Relaxed structures: Tl2ZrBr6

Sheets with different numbers of (0001) layers were taken from layered Tl2ZrBr6, stacked as in the bulk. Indices refer to the conventional cell of the ordered crystal (R-3). Each sheet stands free in vacuum, and its atoms and in-plane lattice relaxed.

Tl2ZrBr6 (R-3), relaxed in rVV10:
{"group": "R-3", "cell": {"a": 7.539, "c": 17.75}, "sites": [["Br", "18f", 0.0055, 0.5599, 0.7519], ["Tl", "6c", 0, 0, 0.2605], ["Zr", "3a", 0, 0, 0]]}

A sheet of Tl2ZrBr6 (R-3), 1 layer, relaxed in r2SCAN+rVV10:
9
Lattice="7.4637 0 0 -3.7318 6.4637 0 0 0 16.0272" pbc="T T F"
Br -0.395 2.115 6.495
Br 2.097 5.064 6.495
Br -1.703 5.748 6.495
Tl 3.732 2.155 7.117
Zr 0 0 8.014
Tl 0 4.309 8.91
Br 5.434 0.716 9.532
Br 1.634 1.4 9.532
Br 4.127 4.349 9.532

A sheet of Tl2ZrBr6 (R-3), 1 layer, relaxed in rVV10:
9
Lattice="7.5327 0 0 -3.7663 6.5235 0 0 0 16.0272" pbc="T T F"
Br -0.443 2.129 6.471
Br 2.145 5.075 6.471
Br -1.701 5.843 6.471
Tl 3.766 2.174 7.113
Zr 0 0 8.014
Tl 0 4.349 8.914
Br 5.468 0.68 9.556
Br 1.622 1.448 9.556
Br 4.21 4.395 9.556

A sheet of Tl2ZrBr6 (R-3), 2 layers, relaxed in r2SCAN+rVV10:
18
Lattice="7.4725 0 0 -3.7362 6.4713 0 0 0 21.9442" pbc="T T F"
Br -0.407 2.152 6.504
Br 2.077 5.043 6.504
Br -1.669 5.748 6.504
Tl 3.736 2.157 7.14
Zr 0 0 7.9
Tl 0 4.314 9.358
Br 5.468 0.69 9.517
Br 1.6 1.391 9.517
Br 4.141 4.391 9.517
Br -1.6 2.923 12.427
Br 2.004 3.624 12.427
Br -0.405 6.395 12.427
Tl 0 0 12.587
Zr 0 4.314 14.044
Tl 3.736 2.157 14.804
Br 0.407 2.163 15.44
Br -2.067 5.037 15.44
Br 1.66 5.743 15.44

A sheet of Tl2ZrBr6 (R-3), 2 layers, relaxed in rVV10:
18
Lattice="7.5439 0 0 -3.7719 6.5332 0 0 0 21.9442" pbc="T T F"
Br -0.443 2.174 6.479
Br 2.111 5.063 6.479
Br -1.668 5.83 6.479
Tl 3.772 2.178 7.143
Zr 0 0 7.889
Tl 0 4.355 9.343
Br 5.51 0.668 9.531
Br 1.595 1.428 9.531
Br 4.211 4.438 9.531
Br -1.595 2.928 12.413
Br 2.034 3.688 12.413
Br -0.439 6.451 12.413
Tl 0 0 12.601
Zr 0 4.355 14.055
Tl 3.772 2.178 14.801
Br 0.443 2.182 15.465
Br -2.104 5.059 15.465
Br 1.661 5.826 15.465

A sheet of Tl2ZrBr6 (R-3), 3 layers, relaxed in r2SCAN+rVV10:
27
Lattice="7.4684 0 0 -3.7342 6.4678 0 0 0 27.8612" pbc="T T F"
Br -0.409 2.151 6.501
Br 2.076 5.038 6.501
Br -1.667 5.747 6.501
Tl 3.734 2.156 7.139
Zr 0 0 7.898
Tl 0 4.312 9.356
Br 5.465 0.687 9.515
Br 1.596 1.392 9.515
Br 4.141 4.389 9.515
Br -1.639 2.907 12.435
Br 2.036 3.595 12.435
Br -0.397 6.433 12.435
Tl 0 0 12.58
Zr 0 4.312 13.931
Tl 3.734 2.156 15.281
Br 0.397 2.19 15.426
Br -2.036 5.029 15.426
Br 1.639 5.717 15.426
Br 2.138 0.764 18.346
Br 5.738 1.469 18.346
Br 3.327 4.234 18.346
Tl 0 4.312 18.505
Zr 3.734 2.156 19.963
Tl 0 0 20.722
Br 4.143 0.005 21.36
Br 1.667 2.877 21.36
Br 5.392 3.585 21.36

A sheet of Tl2ZrBr6 (R-3), 3 layers, relaxed in rVV10:
27
Lattice="7.5433 0 0 -3.7716 6.5327 0 0 0 27.8612" pbc="T T F"
Br -0.444 2.173 6.482
Br 2.112 5.062 6.482
Br -1.668 5.831 6.482
Tl 3.772 2.178 7.153
Zr 0 0 7.892
Tl 0 4.355 9.349
Br 5.511 0.663 9.537
Br 1.591 1.429 9.537
Br 4.213 4.441 9.537
Br -1.643 2.915 12.419
Br 2.069 3.652 12.419
Br -0.426 6.498 12.419
Tl 0 0 12.617
Zr 0 4.355 13.931
Tl 3.772 2.178 15.244
Br 0.426 2.212 15.443
Br -2.069 5.058 15.443
Br 1.643 5.795 15.443
Br 2.181 0.749 18.325
Br 5.804 1.514 18.325
Br 3.33 4.27 18.325
Tl 0 4.355 18.512
Zr 3.772 2.178 19.969
Tl 0 0 20.708
Br 4.216 0.005 21.379
Br 1.668 2.88 21.379
Br 5.432 3.649 21.379
